Relaxed point defects in NMg4In2 (Cmmm)

Each is one defect in a periodic cell, named by the atoms that it adds and removes. Nearby atoms may have rearranged, and its site needn't be the most stable one. Unless it was free, the lattice is the bulk crystal's, which may come from another functional.

One interstitial H atom (HIn10Mg20N5), relaxed in r2SCAN with the lattice free:
36
Lattice="13.1205 0 0 19.6807 -2.2096 -4.3863 39.3614 4.4415 -13.17" pbc="T T T"
In 54.779 2.23 -15.374
Mg 59.072 2.228 -15.408
In 63.315 2.211 -15.394
Mg 43.843 2.224 -13.235
N 45.962 2.2 -13.206
Mg 48.066 2.245 -13.191
Mg 52.48 2.226 -13.216
In 41.656 2.231 -11.1
In 43.643 0.032 -10.978
In 37.083 2.204 -11.027
Mg 45.938 2.215 -11.003
In 48.216 0.005 -10.905
Mg 32.799 0.01 -8.789
Mg 37.283 0.012 -8.77
N 39.401 0.036 -8.799
Mg 41.506 -0.009 -8.814
H 28.42 2.223 -8.809
Mg 30.712 2.223 -8.809
N 32.825 2.223 -8.809
Mg 34.94 2.223 -8.809
Mg 39.368 2.223 -8.809
Mg 26.271 0.008 -6.597
In 30.514 0.025 -6.612
In 35.098 0.006 -6.631
Mg 32.817 2.23 -6.616
Mg 30.686 -2.191 -4.404
Mg 19.695 0.013 -4.421
Mg 24.125 -0.014 -4.431
N 26.24 0.004 -4.406
Mg 28.366 -0.017 -4.38
In 8.87 0.002 -2.224
Mg 13.104 0.002 -2.224
In 17.433 0.002 -2.224
Mg 2.125 0.021 -0.069
Mg 6.575 -0.009 -0.027
N 13.119 0 -0.042
